Relaxed structures from a DFT study of Al on N's site in a stack of orthorhombic Hf0.5Zr0.5O2 between TiN(111) electrodes with 5.6 more O per nm²

They can include metastable forms and reference structures, such as a clean host or a free molecule. Learned potentials proposed many of the starting structures, and made any amorphous part.

A periodic cell (AlHf36N59O162Ti80Zr36), relaxed in r2SCAN:
374
Lattice="15.1531 0 0 0 10.5307 0 -0.4786 1.3889 25.1728" pbc="T T T"
Ti 1.748 2.502 0.021
Ti 7.728 2.523 0.004
Ti 4.703 2.579 0.01
Ti 9.226 5.085 0.027
Ti 12.331 5.22 0.021
Ti 1.721 7.789 0.036
Ti 4.693 7.84 0.002
Ti 10.765 7.812 0.016
Ti 9.233 10.344 0.031
Ti 3.195 10.362 0.038
Ti 3.225 5.117 0.068
N 13.807 0.841 1.048
N 12.283 3.45 1.012
N 1.696 0.773 1.127
N 4.722 0.792 1.101
N 7.733 0.776 1.117
N 10.75 0.763 1.101
N 0.214 3.437 1.074
N 6.225 3.427 1.111
N 1.674 6.021 1.1
N 7.733 6.043 1.114
N 10.788 6.008 1.067
N 4.722 6.063 1.123
N 13.818 6.087 1.141
N 9.258 8.636 1.147
N 0.157 8.702 1.062
N 6.236 8.694 1.093
N 12.311 8.722 1.078
N 3.22 3.393 1.165
N 9.228 3.368 1.158
N 3.209 8.656 1.158
Ti 12.308 1.687 2.246
Ti 9.262 1.649 2.296
Ti 0.153 1.655 2.296
Ti 3.202 1.657 2.302
Ti 6.231 1.676 2.298
Ti 1.697 4.288 2.296
Ti 4.733 4.28 2.324
Ti 7.725 4.272 2.304
Ti 10.76 4.271 2.279
Ti 13.826 4.313 2.252
Ti 0.176 6.946 2.322
Ti 3.203 6.944 2.318
Ti 6.232 6.945 2.301
Ti 9.266 6.921 2.29
Ti 12.303 6.953 2.281
Ti 7.747 9.542 2.3
Ti 1.703 9.566 2.299
Ti 4.721 9.559 2.302
Ti 10.764 9.558 2.284
Ti 13.819 9.605 2.268
N 10.784 2.537 3.53
N 1.68 2.557 3.543
N 13.812 2.556 3.514
N 6.238 5.149 3.549
N 0.167 5.185 3.527
N 9.263 5.155 3.537
N 12.296 5.18 3.51
N 4.746 7.789 3.549
N 10.786 7.806 3.536
N 13.81 7.828 3.529
N 0.177 10.445 3.532
N 3.2 10.442 3.541
N 6.229 10.428 3.544
N 9.255 10.423 3.547
N 12.303 10.462 3.509
N 4.717 2.529 3.563
N 7.743 2.517 3.564
N 3.201 5.177 3.553
N 1.683 7.825 3.554
N 7.757 7.785 3.553
Ti 1.661 0.846 4.726
Ti 0.109 8.676 4.731
Ti 3.291 8.654 4.676
Ti 7.735 0.742 4.811
Ti 4.712 0.756 4.808
Ti 10.778 0.785 4.775
Ti 13.828 0.783 4.78
Ti 3.181 3.417 4.801
Ti 6.238 3.386 4.806
Ti 9.257 3.423 4.797
Ti 12.31 3.435 4.752
Ti 0.172 3.451 4.788
Ti 1.67 6.029 4.753
Ti 4.741 6.005 4.795
Ti 7.744 6.009 4.796
Ti 10.78 6.044 4.775
Ti 13.798 6.037 4.783
Ti 6.253 8.667 4.79
Ti 9.262 8.681 4.78
Ti 12.317 8.711 4.761
N 12.301 1.696 5.947
N 10.782 4.32 5.92
N 4.668 9.566 5.938
N 10.788 9.601 5.926
N 6.213 1.591 6.027
N 9.269 1.642 5.977
N 0.161 1.669 5.989
N 3.204 1.657 5.974
N 7.761 4.241 6.01
N 1.683 4.322 5.996
N 4.69 4.288 5.969
N 13.795 4.319 5.969
N 6.256 6.858 5.987
N 9.277 6.902 5.972
N 0.204 6.956 5.979
N 3.183 6.963 5.986
N 12.296 6.961 5.953
N 7.755 9.525 6.002
N 13.816 9.593 5.956
Al 1.749 7.894 6.93
Ti 10.793 2.607 7.031
Ti 0.16 5.206 7.046
Ti 12.229 5.197 7.029
Ti 4.793 7.849 7.023
Ti 10.796 7.885 7.031
Ti 13.786 7.874 7.048
Ti 2.992 10.391 7.007
Ti 12.278 10.465 7.028
Ti 1.72 2.538 7.053
Ti 7.734 2.46 7.089
Ti 4.702 2.589 7.066
Ti 13.803 2.596 7.056
Ti 6.234 5.06 7.082
Ti 3.207 5.211 7.089
Ti 9.294 5.153 7.082
Ti 7.759 7.755 7.07
Ti 6.19 10.297 7.097
Ti 0.198 10.412 7.129
Ti 9.286 10.424 7.082
O 1.546 6.558 8.2
O 3.211 8.664 8.246
O 10.768 0.865 8.259
O 3.225 3.409 8.308
O 12.306 3.486 8.329
O 4.721 6.062 8.315
O 10.761 6.148 8.271
O 12.274 8.765 8.305
O 1.677 0.791 8.398
O 4.574 0.581 8.515
O 7.566 0.617 8.5
O 13.942 0.826 8.517
O 6.338 3.234 8.513
O 9.375 3.262 8.52
O -0.01 3.43 8.548
O 7.575 5.871 8.51
O 13.975 6.049 8.537
O 6.406 8.525 8.507
O 9.366 8.519 8.506
O 14.94 8.768 8.643
Ti 3.155 7.055 9.559
Hf 0.411 1.733 9.772
Hf 13.434 4.411 9.793
Hf 5.958 6.786 9.827
Hf 0.313 7.098 9.825
Hf 8.021 9.471 9.846
Hf 13.408 9.687 9.804
Hf 5.863 1.525 9.883
Hf 8.044 4.17 9.867
Hf 10.59 1.948 9.992
Hf 10.564 7.192 10.015
Hf 3.264 9.949 9.963
Hf 3.236 4.335 10.098
O 12.048 5.785 10.614
O 1.84 8.41 10.596
O 12.042 11.098 10.643
O 1.759 3.069 10.734
O 9.231 5.746 10.717
O 1.835 5.844 10.726
O 4.537 8.373 10.687
O 9.291 11.057 10.746
O 11.989 8.521 10.829
O 7.269 2.534 10.871
O 4.671 3.031 10.866
O 11.986 3.254 10.857
O 6.654 5.167 10.914
O 6.671 10.462 10.93
O 1.853 11.125 10.914
O 4.34 5.909 11.004
O 7.201 7.857 10.953
O 14.467 3.189 11.143
O 4.408 0.629 11.231
O 14.491 5.829 11.212
O 14.47 8.461 11.217
O 9.422 8.63 11.189
O 14.523 11.066 11.151
O 9.472 3.304 11.263
Zr 10.832 4.695 12.093
Zr 10.823 10.012 12.071
Zr 13.016 1.916 12.153
Zr 3.051 2.056 12.156
Zr 0.845 4.554 12.17
Zr 12.991 7.195 12.187
Zr 3.027 7.324 12.166
Zr 0.865 9.782 12.191
O 10.643 6.813 12.272
Zr 8.423 1.675 12.405
Zr 5.443 4.347 12.411
Zr 8.437 7.018 12.419
Zr 5.391 9.555 12.404
O 6.831 3.122 13.41
O 11.793 3.201 13.408
O 12.358 5.636 13.398
O 2.057 5.829 13.437
O 7.043 5.764 13.413
O 6.867 8.385 13.434
O 11.863 8.545 13.434
O 7.011 11.013 13.446
O 12.264 10.985 13.424
O 1.617 3.072 13.46
O 1.61 8.352 13.512
O 2.073 11.103 13.475
O 4.278 2.688 13.739
O 9.582 10.53 13.678
O 9.621 5.209 13.763
O 4.314 7.974 13.758
O 14.162 2.44 13.893
O -0.233 5.059 13.945
O 14.155 7.693 13.914
O 14.878 10.357 13.888
O 4.636 5.295 14.031
O 9.173 2.569 14.082
O 9.175 7.864 14.129
O 4.643 10.536 14.054
Hf 10.875 1.602 14.615
Hf 10.901 6.871 14.582
Hf 0.681 1.565 14.72
Hf 5.799 1.621 14.716
Hf 2.987 4.241 14.665
Hf 8.063 4.245 14.707
Hf 13.223 4.183 14.679
Hf 0.682 6.831 14.727
Hf 5.821 6.9 14.72
Hf 2.997 9.505 14.686
Hf 8.058 9.536 14.72
Hf 13.218 9.495 14.699
O 11.822 2.961 15.909
O 12.164 5.606 15.864
O 11.813 8.233 15.909
O 12.158 10.864 15.929
O 1.717 2.953 15.974
O 6.752 3.005 15.978
O 2.065 5.592 15.976
O 7.105 5.632 15.96
O 1.719 8.214 16.007
O 6.764 8.278 15.991
O 2.051 10.856 16.001
O 7.1 10.911 15.977
O 9.805 6.356 16.345
O 9.788 1.076 16.375
O 4.088 3.722 16.402
O 4.091 8.986 16.429
O 14.217 8.959 16.449
O 14.819 1.033 16.458
O 4.748 1.125 16.492
O 9.112 3.747 16.46
O 14.198 3.685 16.465
O 14.836 6.307 16.469
O 4.758 6.395 16.48
O 9.108 9.038 16.487
Zr 13.166 1.932 17.221
Zr 8.163 1.963 17.233
Zr 10.801 4.597 17.164
Zr 8.194 7.219 17.24
Zr 13.175 7.219 17.189
Zr 10.786 9.854 17.224
Zr 3.088 1.959 17.283
Zr 0.7 4.569 17.271
Zr 5.721 4.599 17.262
Zr 3.1 7.223 17.283
Zr 0.702 9.835 17.304
Zr 5.727 9.861 17.264
O 12.168 5.861 18.42
O 11.802 3.228 18.465
O 7.111 5.91 18.516
O 11.827 8.492 18.467
O 12.16 11.134 18.53
O 7.12 11.165 18.525
O 1.735 3.269 18.581
O 6.785 3.28 18.561
O 2.058 5.893 18.567
O 1.751 8.536 18.604
O 6.771 8.539 18.577
O 2.051 11.174 18.587
O 14.23 2.54 18.938
O 9.758 5.207 18.875
O 14.229 7.847 18.932
O 4.131 2.599 19.013
O 9.172 2.555 18.968
O -0.337 5.199 18.985
O 4.691 5.217 18.985
O 9.186 7.836 18.96
O 4.139 7.859 19.015
O -0.33 10.458 19.034
O 4.701 10.484 18.992
O 9.773 10.458 18.97
Hf 13.136 4.276 19.702
Hf 10.871 6.911 19.723
Hf 0.68 1.678 19.82
Hf 5.795 1.679 19.767
Hf 10.818 1.673 19.769
Hf 3.069 4.305 19.84
Hf 8.181 4.309 19.782
Hf 0.672 6.932 19.78
Hf 5.798 6.938 19.774
Hf 13.145 9.529 19.762
Hf 3.112 9.558 19.847
Hf 8.146 9.551 19.795
O 12.148 5.607 20.929
O 11.819 2.983 21.037
O 11.795 8.261 21.021
O 7.084 5.591 21.062
O 7.089 10.867 21.072
O 12.184 10.937 21.134
O 1.686 2.986 21.171
O 6.749 2.995 21.165
O 2.052 5.629 21.161
O 6.781 8.227 21.188
O 1.668 8.255 21.194
O 2.103 10.878 21.17
O 14.189 3.64 21.348
O 9.689 6.258 21.294
O 9.208 3.631 21.427
O -0.366 6.347 21.417
O 4.708 6.293 21.409
O 14.144 8.973 21.424
O 9.714 11.532 21.403
O 4.73 11.568 21.417
O 4.108 3.652 21.538
O 9.187 8.896 21.464
O -0.321 11.555 21.521
O 4.119 8.885 21.55
Zr 8.177 1.939 22.235
Zr 10.802 9.817 22.217
Zr 3.133 1.931 22.26
Zr 13.255 2.057 22.335
Zr 10.829 4.678 22.288
Zr 3.114 7.112 22.314
Zr 8.2 7.112 22.273
Zr 0.586 9.806 22.264
Zr 0.448 4.697 22.365
Zr 5.683 4.685 22.381
Zr 5.677 9.93 22.391
Zr 13.249 7.264 22.526
O 11.688 6.271 23.314
O 14.056 5.474 23.624
O 11.855 3.189 23.731
O 7.028 5.829 23.73
O 11.871 8.805 23.691
O -0.27 3.019 23.824
O 9.561 5.278 23.794
O -0.234 8.395 23.808
O 7.189 11.006 23.767
O 5.743 3.189 23.89
O 1.468 5.697 23.897
O 4.237 5.698 23.857
O 5.74 8.469 23.912
O 1.241 10.91 23.919
O 4.241 10.942 23.854
O 13.342 11.166 23.883
O 8.678 2.835 23.988
O 2.748 2.966 23.98
O 8.748 8.177 23.968
O 2.734 8.268 23.978
O 10.245 10.893 23.958
Ti 13.409 3.996 25.086
Ti -0.364 6.635 25.102
Ti 13.323 9.167 25.095
Ti -0.274 11.883 25.14
Ti 10.212 3.891 25.168
Ti 5.727 6.567 25.163
Ti 7.289 9.184 25.164
Ti 5.742 11.835 25.153
Ti 11.79 11.857 25.153

A periodic cell (AlHf36N59O162Ti80Zr36), relaxed in r2SCAN:
374
Lattice="15.1531 0 0 0 10.5307 0 -0.4786 1.3889 25.1728" pbc="T T T"
Ti 1.732 2.474 0.025
Ti 7.709 2.511 0.001
Ti 4.689 2.554 0.013
Ti 9.188 5.055 0.016
Ti 12.312 5.2 0.011
Ti 1.706 7.758 0.038
Ti 4.677 7.814 0.008
Ti 10.749 7.798 0.006
Ti 3.183 10.343 0.043
Ti 9.214 10.322 0.024
Ti 3.21 5.099 0.073
N 13.79 0.82 1.04
N 12.266 3.431 1.003
N 1.682 0.745 1.132
N 10.737 0.746 1.091
N 4.709 0.769 1.107
N 7.717 0.756 1.115
N 0.2 3.411 1.077
N 6.208 3.411 1.114
N 1.664 5.997 1.109
N 4.701 6.046 1.133
N 7.71 6.028 1.12
N 10.767 5.988 1.053
N 13.808 6.06 1.133
N 9.241 8.616 1.143
N 0.14 8.677 1.058
N 6.22 8.674 1.098
N 12.293 8.698 1.068
N 9.217 3.349 1.155
N 3.21 3.368 1.168
N 3.194 8.631 1.163
Ti 12.297 1.67 2.242
Ti 13.803 4.286 2.242
Ti 0.141 1.62 2.296
Ti 3.185 1.625 2.305
Ti 9.245 1.63 2.287
Ti 6.215 1.653 2.301
Ti 1.681 4.266 2.296
Ti 4.722 4.274 2.328
Ti 7.718 4.252 2.304
Ti 10.746 4.255 2.276
Ti 0.168 6.909 2.33
Ti 3.188 6.921 2.346
Ti 6.208 6.916 2.317
Ti 9.248 6.903 2.284
Ti 12.295 6.932 2.274
Ti 1.691 9.538 2.302
Ti 4.703 9.534 2.311
Ti 7.735 9.521 2.302
Ti 10.744 9.539 2.277
Ti 13.79 9.584 2.251
N 1.667 2.526 3.543
N 10.768 2.519 3.517
N 13.8 2.534 3.506
N 9.248 5.134 3.533
N 0.153 5.159 3.535
N 12.283 5.157 3.505
N 10.766 7.784 3.525
N 13.773 7.795 3.508
N 0.156 10.419 3.529
N 9.243 10.4 3.544
N 12.281 10.438 3.5
N 4.711 2.507 3.559
N 7.735 2.502 3.555
N 6.218 5.137 3.563
N 3.19 5.16 3.565
N 1.664 7.796 3.567
N 4.724 7.769 3.574
N 7.737 7.767 3.555
N 3.185 10.407 3.562
N 6.22 10.402 3.55
Ti 1.649 0.821 4.735
Ti 12.291 3.406 4.748
Ti 3.264 8.635 4.702
Ti 0.043 8.662 4.671
Ti 4.715 0.748 4.812
Ti 7.732 0.737 4.797
Ti 10.769 0.771 4.771
Ti 13.795 0.767 4.768
Ti 0.156 3.421 4.772
Ti 3.193 3.394 4.787
Ti 6.229 3.364 4.807
Ti 9.252 3.393 4.793
Ti 1.665 6.002 4.787
Ti 4.721 6 4.848
Ti 7.739 5.997 4.794
Ti 10.764 6.026 4.769
Ti 13.776 6.017 4.782
Ti 6.243 8.641 4.799
Ti 9.235 8.652 4.784
Ti 12.286 8.68 4.751
N 12.273 1.674 5.925
N 1.657 4.244 5.935
N 10.777 4.304 5.925
N 12.276 6.938 5.938
N 4.683 9.567 5.938
N 10.772 9.582 5.933
N 13.777 9.579 5.943
N 0.147 1.646 5.983
N 3.202 1.642 5.965
N 6.222 1.601 6.005
N 9.267 1.63 5.956
N 4.707 4.239 5.969
N 7.748 4.212 6.019
N 13.806 4.29 5.99
N 6.249 6.842 6.009
N 0.157 6.895 5.978
N 9.271 6.885 5.951
N 7.741 9.492 6.026
N 3.136 6.979 6.239
Al 1.499 8.027 6.77
Ti 10.786 2.579 7.024
Ti 3.153 5.042 7.047
Ti 12.24 5.189 7.027
Ti 10.778 7.848 7.023
Ti 12.27 10.464 7.036
Ti 7.748 2.401 7.106
Ti 1.72 2.515 7.061
Ti 4.703 2.54 7.102
Ti 13.763 2.521 7.059
Ti 6.235 5.046 7.102
Ti 0.217 5.137 7.109
Ti 9.277 5.162 7.075
Ti 7.772 7.673 7.108
Ti 4.837 7.915 7.064
Ti 13.744 7.859 7.054
Ti 0.171 10.407 7.129
Ti 3.061 10.448 7.07
Ti 6.206 10.361 7.1
Ti 9.267 10.438 7.077
O 10.756 0.861 8.257
O 3.238 3.408 8.296
O 12.293 3.475 8.312
O 10.752 6.142 8.266
O 12.228 8.753 8.301
O 1.646 0.817 8.378
O 7.656 5.835 8.427
O 3.7 9.031 8.394
O 7.639 0.608 8.461
O 4.647 0.822 8.474
O 13.911 0.821 8.491
O 6.378 3.241 8.504
O 9.363 3.253 8.508
O -0.056 3.389 8.495
O 4.607 5.816 8.511
O 13.931 6.026 8.476
O 6.405 8.485 8.505
O 9.348 8.513 8.487
O 1.744 5.548 8.592
O 14.834 8.797 8.617
Ti 2.916 7.284 8.67
Hf 0.416 7.075 9.641
Hf 0.437 1.792 9.789
Hf 13.433 4.421 9.799
Hf 7.998 9.463 9.832
Hf 13.421 9.678 9.823
Hf 5.824 1.641 9.942
Hf 8.037 4.225 9.854
Hf 10.582 1.953 9.992
Hf 3.19 4.675 10.041
Hf 5.732 6.853 9.98
Hf 10.578 7.205 10.013
Hf 3.329 9.995 10.118
O 1.931 8.441 10.381
O 12.03 5.784 10.596
O 12.029 11.1 10.645
O 1.78 3.209 10.675
O 9.232 5.76 10.712
O 4.57 3.14 10.812
O 6.611 5.197 10.839
O 12.023 8.509 10.841
O 9.279 11.079 10.76
O 1.861 0.695 10.917
O 7.228 2.624 10.94
O 11.991 3.257 10.852
O 7.221 7.813 10.901
O 4.646 8.482 10.867
O 6.659 10.498 10.891
O 1.753 5.956 11.034
O 14.469 3.157 11.122
O 14.467 5.768 11.148
O 14.525 11.06 11.117
O 9.476 3.315 11.246
O 14.55 8.434 11.183
O 9.43 8.647 11.164
O 4.44 0.72 11.326
O 4.438 5.924 11.408
Zr 3.033 7.387 12.007
Zr 13.017 1.916 12.147
Zr 3.033 2.175 12.112
Zr 10.837 4.705 12.085
Zr 10.825 10.014 12.073
Zr 0.816 4.567 12.198
Zr 13.071 7.183 12.152
Zr 0.876 9.814 12.163
O 10.636 6.82 12.265
Zr 8.439 1.712 12.418
Zr 5.442 4.322 12.412
Zr 8.444 7.023 12.403
Zr 5.468 9.643 12.483
O 11.808 3.203 13.402
O 12.382 5.639 13.369
O 7.067 5.776 13.39
O 1.624 8.331 13.413
O 6.893 8.398 13.416
O 11.892 8.539 13.416
O 7.012 11.028 13.437
O 12.279 10.983 13.419
O 1.628 3.079 13.466
O 6.871 3.121 13.459
O 2.12 5.836 13.494
O 2.103 11.11 13.471
O 4.295 2.669 13.727
O 4.306 7.962 13.694
O 9.591 10.544 13.682
O 9.648 5.211 13.77
O 14.183 2.452 13.877
O 14.182 7.699 13.9
O -0.25 10.363 13.87
O -0.228 5.083 13.96
O 9.205 2.585 14.093
O 4.731 5.215 14.141
O 9.193 7.877 14.12
O 4.681 10.52 14.151
Hf 10.895 1.605 14.614
Hf 10.924 6.884 14.551
Hf 0.714 1.57 14.707
Hf 5.808 1.653 14.738
Hf 13.229 4.187 14.672
Hf 3.01 4.26 14.662
Hf 8.082 4.263 14.716
Hf 0.726 6.835 14.707
Hf 5.811 6.898 14.697
Hf 2.994 9.501 14.656
Hf 8.081 9.539 14.728
Hf 13.238 9.491 14.681
O 12.182 5.619 15.846
O 11.835 2.971 15.903
O 11.828 8.243 15.896
O 12.18 10.87 15.92
O 1.726 2.966 15.973
O 6.764 3.025 16.002
O 2.092 5.605 16.006
O 7.128 5.656 15.954
O 1.735 8.232 15.957
O 6.768 8.289 15.97
O 2.075 10.865 15.994
O 7.123 10.926 15.975
O 9.824 6.365 16.342
O 9.809 1.081 16.381
O 4.091 3.72 16.444
O 4.088 8.988 16.427
O 14.23 8.966 16.443
O 14.839 1.041 16.451
O 4.78 1.146 16.536
O 14.205 3.694 16.465
O 9.122 3.752 16.476
O -0.288 6.321 16.471
O 4.783 6.415 16.5
O 9.118 9.041 16.489
Zr 13.182 1.936 17.212
Zr 8.175 1.964 17.237
Zr 10.817 4.608 17.152
Zr 8.198 7.22 17.222
Zr 13.194 7.22 17.172
Zr 5.732 9.864 17.248
Zr 10.808 9.856 17.213
Zr 3.096 1.97 17.285
Zr 0.715 4.576 17.265
Zr 5.736 4.608 17.252
Zr 3.105 7.225 17.271
Zr 0.715 9.848 17.288
O 12.184 5.859 18.409
O 11.809 3.224 18.457
O 7.13 5.904 18.514
O 11.836 8.487 18.458
O 12.175 11.129 18.519
O 7.135 11.156 18.526
O 1.738 3.266 18.583
O 6.786 3.275 18.57
O 2.074 5.89 18.581
O 1.755 8.53 18.577
O 6.774 8.532 18.563
O 2.063 11.167 18.587
O 14.234 2.534 18.94
O 9.778 5.199 18.879
O 14.234 7.841 18.933
O 9.175 2.548 18.981
O 4.121 2.584 19.048
O -0.324 5.194 18.989
O 4.71 5.207 18.998
O 4.136 7.848 19.026
O 9.189 7.829 18.959
O -0.317 10.454 19.03
O 4.718 10.47 19.003
O 9.79 10.45 18.97
Hf 13.144 4.272 19.693
Hf 10.879 6.908 19.708
Hf 13.156 9.523 19.749
Hf 0.69 1.676 19.816
Hf 5.802 1.671 19.764
Hf 10.832 1.667 19.756
Hf 3.077 4.303 19.837
Hf 8.189 4.308 19.775
Hf 0.679 6.928 19.773
Hf 5.804 6.931 19.763
Hf 8.152 9.546 19.779
Hf 3.114 9.553 19.832
O 12.162 5.609 20.924
O 11.822 2.983 21.032
O 11.8 8.26 21.012
O 7.097 5.589 21.064
O 7.104 10.864 21.072
O 12.196 10.936 21.123
O 1.686 2.987 21.175
O 6.75 2.994 21.172
O 2.068 5.629 21.177
O 6.782 8.229 21.181
O 1.676 8.257 21.178
O 2.114 10.878 21.171
O 14.19 3.637 21.349
O 9.702 6.26 21.292
O 9.208 3.633 21.434
O -0.351 6.344 21.42
O 4.732 6.295 21.421
O 14.148 8.968 21.422
O 9.733 11.536 21.401
O 4.75 11.568 21.434
O 9.189 8.896 21.464
O -0.312 11.55 21.521
O 4.107 3.656 21.55
O 4.118 8.888 21.55
Zr 8.187 1.935 22.225
Zr 10.81 9.814 22.202
Zr 3.142 1.931 22.255
Zr 13.256 2.049 22.326
Zr 10.837 4.673 22.276
Zr 3.133 7.121 22.299
Zr 8.204 7.112 22.257
Zr 0.591 9.801 22.256
Zr 0.455 4.689 22.359
Zr 5.691 4.673 22.377
Zr 5.686 9.923 22.385
Zr 13.25 7.253 22.51
O 11.686 6.268 23.303
O 14.043 5.456 23.617
O 11.849 3.174 23.726
O 7.031 5.806 23.742
O 11.862 8.796 23.684
O -0.277 3.001 23.824
O 9.573 5.265 23.797
O -0.242 8.375 23.805
O 7.175 10.988 23.772
O 5.723 3.174 23.894
O 1.438 5.661 23.929
O 4.224 5.688 23.866
O 5.724 8.452 23.913
O 1.226 10.881 23.93
O 4.231 10.925 23.866
O 13.33 11.155 23.878
O 8.659 2.823 23.99
O 2.735 2.942 23.985
O 2.719 8.242 23.978
O 8.724 8.159 23.97
O 10.228 10.875 23.951
Ti 13.403 3.976 25.078
Ti -0.373 6.613 25.095
Ti 13.312 9.14 25.087
Ti 11.775 11.831 25.143
Ti -0.285 11.867 25.137
Ti 10.195 3.876 25.161
Ti 5.712 6.555 25.162
Ti 7.271 9.165 25.164
Ti 5.728 11.819 25.155
